Relaxed structures: Fdd2 Y3Ge5(011) on I-42d CdSnP2(100)

1 cell of Y3Ge5(011) on 1 of CdSnP2(100), with [100] along [010]; the film is strained by +4.8% and +2.9% in the plane and −2.1% along its normal. The learned potential PET-MAD placed the film on the substrate, for up to three pairs of terminations. DFT then relaxed up to 6 Å on each side of the interface, with the rest of the substrate held and the rest of the film rigid, and the same atoms of each slab alone.

The interface (16 Cd, 30 Ge, 32 P, 16 Sn and 18 Y atoms), relaxed in r2SCAN+rVV10:
112
Lattice="5.9115 0 0 0 11.5636 0 0 0 51.84" pbc="T T F"
P 3.879 8.161 6.506
P 2.323 9.686 6.584
Sn 3.438 0.091 7.965
Sn 0.063 8.886 7.974
Cd 3.311 6.327 8.184
Cd 5.4 2.183 8.379
P 1.642 1.321 9.373
P 4.406 4.334 9.402
P 1.308 7.211 9.431
P 4.55 10.14 9.64
Sn 2.901 2.884 10.9
Sn 5.895 5.75 10.937
Cd 2.915 8.645 10.913
Cd 0.101 0.061 11.009
P 4.387 1.445 12.412
P 1.478 4.336 12.365
P 4.48 7.227 12.412
P 1.478 10.118 12.458
Sn 2.956 0 13.89
Cd 0 2.891 13.89
Cd 2.956 5.782 13.89
Sn 0 8.673 13.89
P 4.434 10.118 15.321
P 1.524 1.445 15.368
P 4.434 4.336 15.414
P 1.431 7.227 15.368
Cd 0 0 16.846
Sn 2.956 2.891 16.846
Sn 0 5.782 16.846
Cd 2.956 8.673 16.846
P 4.387 1.445 18.323
P 1.478 4.336 18.277
P 4.48 7.227 18.323
P 1.478 10.118 18.37
Sn 2.956 0 19.801
Cd 0 2.891 19.801
Cd 2.956 5.782 19.801
Sn 0 8.673 19.801
P 4.434 10.118 21.233
P 1.524 1.445 21.279
P 4.434 4.336 21.326
P 1.431 7.227 21.279
Cd 0 0 22.757
Sn 2.956 2.891 22.757
Sn 0 5.782 22.757
Cd 2.956 8.673 22.757
P 4.387 1.445 24.235
P 1.478 4.336 24.188
P 4.48 7.227 24.235
P 1.478 10.118 24.281
Cd 0.001 2.888 25.665
Sn 0.024 8.622 25.741
Sn 3.014 11.518 25.679
Cd 2.86 5.88 25.764
P 1.521 1.383 27.063
P 4.524 4.462 27.07
P 4.459 10.084 27.19
P 1.335 7.248 27.414
Sn 2.995 2.957 28.308
Cd 2.534 9.174 28.646
Cd 0.244 11.415 28.635
Sn 5.53 5.925 28.938
P 4.508 1.527 29.711
P 1.566 4.379 29.829
Ge 1.462 10.338 30.842
Ge 5.873 2.958 30.89
Y 4.511 11.16 31.693
Y 3.286 5.512 31.787
Ge 1.511 0.892 32.188
Ge 3.46 2.568 32.334
Ge 4.551 8.189 32.411
Ge 0.394 6.279 32.482
Y 1.595 8.97 33.431
Y 0.267 3.356 33.635
Ge 0.3 0.25 34.358
Ge 3.14 3.977 34.419
Ge 4.559 9.741 34.381
Ge 1.628 6.131 34.689
Y 3.18 0.885 35.115
Y 4.561 6.661 35.193
Ge 4.914 3.18 36.169
Ge 2.759 8.947 36.17
Y 1.676 4.316 37.053
Y 0.098 10.1 37.05
Ge 1.24 1.353 37.485
Ge 0.536 7.139 37.48
Ge 4.594 5.098 37.816
Ge 3.098 10.879 37.811
Y 4.466 1.932 38.789
Y 3.214 7.71 38.789
Ge 1.611 2.608 39.658
Ge 0.157 8.391 39.652
Ge 3.119 4.743 39.844
Ge 4.567 10.524 39.845
Y 0.19 5.335 40.445
Y 1.584 11.113 40.446
Ge 5.686 1.786 41.455
Ge 1.99 7.576 41.458
Y 3.043 2.976 42.276
Y 4.641 8.756 42.276
Ge 3.432 0.053 42.822
Ge 4.25 5.831 42.816
Ge 0.22 3.779 43.01
Ge 1.555 9.564 43.016
Y 0.258 0.631 44.102
Y 1.509 6.41 44.106
Ge 3.204 1.25 45.097
Ge 4.478 7.031 45.091
Ge 1.505 3.337 45.183
Ge 0.267 9.116 45.184
Y 4.472 4.035 45.368
Y 3.214 9.821 45.37

The strained slab of Fdd2 Y3Ge5(011) alone (30 Ge and 18 Y atoms), relaxed in r2SCAN+rVV10:
48
Lattice="5.9115 0 0 0 11.5636 0 0 0 28" pbc="T T F"
Ge 0.004 4.788 6.746
Ge 1.729 10.582 6.742
Y 3.088 5.477 7.724
Y 4.576 11.254 7.721
Ge 3.342 2.535 8.289
Ge 4.327 8.313 8.294
Ge 1.548 0.728 8.385
Ge 0.209 6.508 8.378
Y 0.237 3.317 9.375
Y 1.518 9.099 9.37
Ge 3.126 3.997 10.325
Ge 4.535 9.777 10.327
Ge 0.163 0.346 10.499
Ge 1.587 6.133 10.502
Y 3.159 0.916 11.116
Y 4.509 6.694 11.116
Ge 4.905 3.222 12.081
Ge 2.75 8.989 12.081
Y 1.667 4.358 12.964
Y 0.089 10.141 12.961
Ge 1.23 1.395 13.397
Ge 0.527 7.181 13.391
Ge 4.585 5.14 13.727
Ge 3.089 10.921 13.722
Y 4.457 1.974 14.7
Y 3.205 7.751 14.7
Ge 1.602 2.65 15.569
Ge 0.148 8.433 15.563
Ge 3.11 4.785 15.755
Ge 4.558 10.566 15.756
Y 0.181 5.377 16.357
Y 1.575 11.155 16.357
Ge 5.677 1.828 17.366
Ge 1.981 7.618 17.37
Y 3.033 3.018 18.187
Y 4.632 8.798 18.188
Ge 3.423 0.095 18.733
Ge 4.24 5.873 18.728
Ge 0.211 3.821 18.921
Ge 1.546 9.606 18.927
Y 0.249 0.672 20.013
Y 1.499 6.452 20.017
Ge 3.195 1.292 21.009
Ge 4.469 7.073 21.002
Ge 1.496 3.379 21.094
Ge 0.257 9.158 21.096
Y 4.463 4.077 21.28
Y 3.205 9.863 21.282

The interface (16 Cd, 30 Ge, 32 P, 16 Sn and 18 Y atoms), relaxed in r2SCAN+rVV10:
112
Lattice="5.9115 0 0 0 11.5636 0 0 0 53.76" pbc="T T F"
P 3.879 8.161 7.214
P 2.323 9.686 7.292
Sn 3.438 0.091 8.674
Sn 0.063 8.886 8.683
Cd 3.311 6.327 8.893
Cd 5.4 2.183 9.087
P 1.642 1.321 10.082
P 4.406 4.334 10.11
P 1.308 7.211 10.14
P 4.55 10.14 10.348
Sn 2.901 2.884 11.609
Sn 5.895 5.75 11.646
Cd 2.915 8.645 11.621
Cd 0.101 0.061 11.718
P 4.387 1.445 13.12
P 1.478 4.336 13.074
P 4.48 7.227 13.12
P 1.478 10.118 13.167
Sn 2.956 0 14.598
Cd 0 2.891 14.598
Cd 2.956 5.782 14.598
Sn 0 8.673 14.598
P 4.434 10.118 16.03
P 1.524 1.445 16.076
P 4.434 4.336 16.122
P 1.431 7.227 16.076
Cd 0 0 17.554
Sn 2.956 2.891 17.554
Sn 0 5.782 17.554
Cd 2.956 8.673 17.554
P 4.387 1.445 19.032
P 1.478 4.336 18.985
P 4.48 7.227 19.032
P 1.478 10.118 19.078
Sn 2.956 0 20.51
Cd 0 2.891 20.51
Cd 2.956 5.782 20.51
Sn 0 8.673 20.51
P 4.434 10.118 21.941
P 1.524 1.445 21.988
P 4.434 4.336 22.034
P 1.431 7.227 21.988
Cd 0 0 23.465
Sn 2.956 2.891 23.465
Sn 0 5.782 23.465
Cd 2.956 8.673 23.465
P 4.387 1.445 24.943
P 1.478 4.336 24.897
P 4.48 7.227 24.943
P 1.478 10.118 24.99
Cd 0.064 2.816 26.377
Cd 2.932 5.796 26.388
Sn 0.028 8.666 26.433
Sn 2.971 11.529 26.453
P 4.525 4.359 27.766
P 1.479 1.378 27.942
P 1.403 7.182 27.888
P 4.416 10.039 27.959
Sn 2.937 3.065 29.155
Sn 5.581 6.001 29.373
Cd 3.066 8.339 29.439
Cd 0.048 11.396 29.501
P 1.445 4.526 30.596
P 3.922 1.403 30.847
Y 0.689 2.147 31.776
Y 5.165 7.865 31.875
Ge 2.219 8.461 32.076
Ge 0.624 10.528 32.062
Ge 5.07 4.956 32.342
Ge 3.753 2.85 32.665
Y 2.134 5.534 33.234
Y 3.586 11.237 33.231
Ge 0.715 0.349 34.22
Ge 3.471 8.43 34.316
Ge 5.113 6.266 34.423
Ge 2.096 2.578 34.483
Y 5.164 3.122 35.135
Y 0.639 8.919 35.052
Ge 1.119 5.304 36.035
Ge 4.712 11.157 35.982
Y 2.083 0.745 36.906
Y 3.661 6.525 36.909
Ge 3.224 3.562 37.341
Ge 2.521 9.348 37.336
Ge 5.082 1.525 37.667
Ge 0.667 7.307 37.672
Y 0.539 4.141 38.645
Y 5.198 9.918 38.645
Ge 3.596 4.817 39.514
Ge 2.141 10.6 39.508
Ge 0.64 1.169 39.701
Ge 5.104 6.952 39.7
Y 3.569 1.758 40.302
Y 2.175 7.544 40.301
Ge 1.788 4.042 41.282
Ge 3.943 9.839 41.281
Y 4.98 5.181 42.132
Y 0.761 10.962 42.13
Ge 5.454 2.212 42.538
Ge 0.286 7.989 42.533
Ge 3.668 0.215 42.903
Ge 2.078 5.993 42.897
Y 2.118 2.785 43.958
Y 3.621 8.572 43.961
Ge 4.924 3.478 44.762
Ge 0.813 9.262 44.753
Ge 3.422 5.581 44.977
Ge 2.321 11.357 44.977
Y 5.32 0.46 45.459
Y 0.422 6.245 45.454
Ge 0.561 3.307 46.555
Ge 5.185 9.09 46.555

The strained slab of Fdd2 Y3Ge5(011) alone (30 Ge and 18 Y atoms), relaxed in r2SCAN+rVV10:
48
Lattice="5.9115 0 0 0 11.5636 0 0 0 28" pbc="T T F"
Y 0.589 2.125 6.705
Y 5.155 7.906 6.706
Ge 5.144 4.86 6.921
Ge 0.598 10.642 6.919
Ge 3.502 2.734 6.973
Ge 2.241 8.516 6.973
Y 2.17 5.501 8.072
Y 3.574 11.282 8.071
Ge 0.634 0.343 9.085
Ge 5.11 6.125 9.087
Ge 2.184 2.547 9.172
Ge 3.559 8.328 9.172
Y 5.095 3.117 9.794
Y 0.649 8.898 9.794
Ge 1.068 5.317 10.782
Ge 4.677 11.099 10.782
Y 2.083 0.748 11.65
Y 3.662 6.528 11.653
Ge 3.225 3.565 12.085
Ge 2.522 9.351 12.08
Ge 5.083 1.528 12.411
Ge 0.668 7.31 12.415
Y 0.54 4.144 13.389
Y 5.199 9.922 13.389
Ge 3.596 4.82 14.258
Ge 2.142 10.603 14.252
Ge 0.641 1.173 14.445
Ge 5.105 6.955 14.444
Y 3.57 1.761 15.046
Y 2.175 7.547 15.045
Ge 1.789 4.045 16.026
Ge 3.944 9.842 16.025
Y 4.981 5.184 16.875
Y 0.762 10.966 16.873
Ge 5.455 2.215 17.282
Ge 0.287 7.992 17.277
Ge 3.669 0.218 17.647
Ge 2.079 5.996 17.641
Y 2.119 2.788 18.702
Y 3.622 8.575 18.705
Ge 4.925 3.481 19.506
Ge 0.814 9.265 19.497
Ge 3.423 5.584 19.721
Ge 2.321 11.36 19.721
Y 5.321 0.463 20.203
Y 0.423 6.248 20.198
Ge 0.561 3.311 21.299
Ge 5.186 9.093 21.299
